Relaxed surfaces of ZnIr3 (Imm2)

Miller indices refer to the conventional cell with roughly a = 8.7 Å, b = 2.7 Å, c = 4.7 Å. A slab's termination, or an adsorbate's site, needn't be the most stable one. Unless it was free, the lattice is the bulk crystal's, which may come from another functional.

A (100) slab (6 Ir and 2 Zn atoms), relaxed in RPBE with the first 4 atoms held:
8
Lattice="2.7626 0 0 0 4.7755 0 0 0 21.0009" pbc="T T F"
Ir 1.381 0.856 6.048
Ir 0 3.237 5.961
Zn 1.381 2.387 8.169
Ir 0 4.706 8.169
Ir 1.381 0.77 10.296
Ir 0 3.198 10.464
Ir 1.381 2.117 12.524
Zn 0 4.581 12.809

A (100) slab (6 Ir and 2 Zn atoms), relaxed in RPBE with the first 4 atoms held:
8
Lattice="2.7626 0 0 0 4.7755 0 0 0 21.0009" pbc="T T F"
Zn 0 4.64 5.724
Ir 1.381 2.192 5.967
Ir 0 3.22 8.072
Ir 1.381 0.833 8.169
Zn 1.381 2.447 10.325
Ir 0 4.77 10.317
Ir 1.381 0.918 12.441
Ir 0 3.303 12.53

A (100) slab with N added as an adsorbate (12 Ir, 1 N and 4 Zn atoms), relaxed in RPBE with the first 8 atoms held:
17
Lattice="2.7626 4.7755 0 -2.7626 4.7755 0 0 0 21.0009" pbc="T T F"
Zn 0 4.64 5.724
Zn 0 9.415 5.724
Ir -1.381 6.967 5.967
Ir 1.381 6.967 5.967
Ir 0 3.22 8.072
Ir 0 7.996 8.072
Ir -1.381 5.608 8.169
Ir 1.381 5.608 8.169
Zn -1.382 2.41 10.324
Zn 1.381 2.426 10.341
Ir -2.742 4.738 10.322
Ir -0.021 4.738 10.322
Ir 1.381 5.647 12.436
Ir -1.381 5.608 12.521
Ir -0.045 3.285 12.603
Ir 0.045 8.061 12.603
N 1.382 2.422 13.663

A (100) slab with N added as an adsorbate (12 Ir, 1 N and 4 Zn atoms), relaxed in RPBE with the first 8 atoms held:
17
Lattice="2.7626 4.7755 0 -2.7626 4.7755 0 0 0 21.0009" pbc="T T F"
Ir 0 3.237 5.961
Ir -1.381 5.632 6.048
Ir 1.381 5.632 6.048
Ir 0 8.013 5.961
Zn -1.381 2.387 8.169
Zn 1.381 2.387 8.169
Ir 0 4.706 8.169
Ir 0 9.481 8.169
Ir -1.37 5.54 10.314
Ir 1.37 5.54 10.314
Ir 0 3.179 10.39
Ir 0 7.931 10.425
Ir -1.369 7.044 12.595
Ir 1.369 7.044 12.595
Zn 0 9.473 12.565
Zn 0 4.866 12.844
N 0 2.987 13.674

A (100) slab with O added as an adsorbate (12 Ir, 1 O and 4 Zn atoms), relaxed in RPBE with the first 8 atoms held:
17
Lattice="2.7626 4.7755 0 -2.7626 4.7755 0 0 0 21.0009" pbc="T T F"
Zn 0 4.64 5.724
Zn 0 9.415 5.724
Ir -1.381 6.967 5.967
Ir 1.381 6.967 5.967
Ir 0 3.22 8.072
Ir 0 7.996 8.072
Ir -1.381 5.608 8.169
Ir 1.381 5.608 8.169
Zn -1.381 2.426 10.317
Zn 1.381 2.437 10.341
Ir -0.007 4.757 10.315
Ir 0.007 9.532 10.315
Ir 1.381 5.67 12.44
Ir -1.381 5.62 12.499
Ir -0.071 3.33 12.589
Ir 0.071 8.106 12.589
O 1.381 2.45 13.732

A (100) slab with O added as an adsorbate (12 Ir, 1 O and 4 Zn atoms), relaxed in RPBE with the first 8 atoms held:
17
Lattice="2.7626 4.7755 0 -2.7626 4.7755 0 0 0 21.0009" pbc="T T F"
Ir 0 3.237 5.961
Ir -1.381 5.632 6.048
Ir 1.381 5.632 6.048
Ir 0 8.013 5.961
Zn -1.381 2.387 8.169
Zn 1.381 2.387 8.169
Ir 0 4.706 8.169
Ir 0 9.481 8.169
Ir -1.38 5.548 10.314
Ir 1.38 5.548 10.314
Ir 0 3.182 10.408
Ir 0 7.928 10.394
Ir -1.321 7.06 12.576
Ir 1.321 7.06 12.576
Zn 0 9.499 12.578
Zn 0 4.817 12.76
O 0 2.986 13.791

A (100) slab with O added as an adsorbate (12 Ir, 1 O and 4 Zn atoms), relaxed in RPBE with the first 8 atoms held:
17
Lattice="2.7626 4.7755 0 -2.7626 4.7755 0 0 0 21.0009" pbc="T T F"
Zn 0 4.64 5.724
Zn 0 9.415 5.724
Ir -1.381 6.967 5.967
Ir 1.381 6.967 5.967
Ir 0 3.22 8.072
Ir 0 7.996 8.072
Ir -1.381 5.608 8.169
Ir 1.381 5.608 8.169
Ir 0 4.749 10.299
Ir 0 9.532 10.312
Zn -1.379 2.408 10.358
Zn 1.379 2.408 10.358
Ir -1.327 5.59 12.528
Ir 1.327 5.59 12.528
Ir 0 8.027 12.501
Ir 0 3.35 12.594
O 0 1.689 13.732
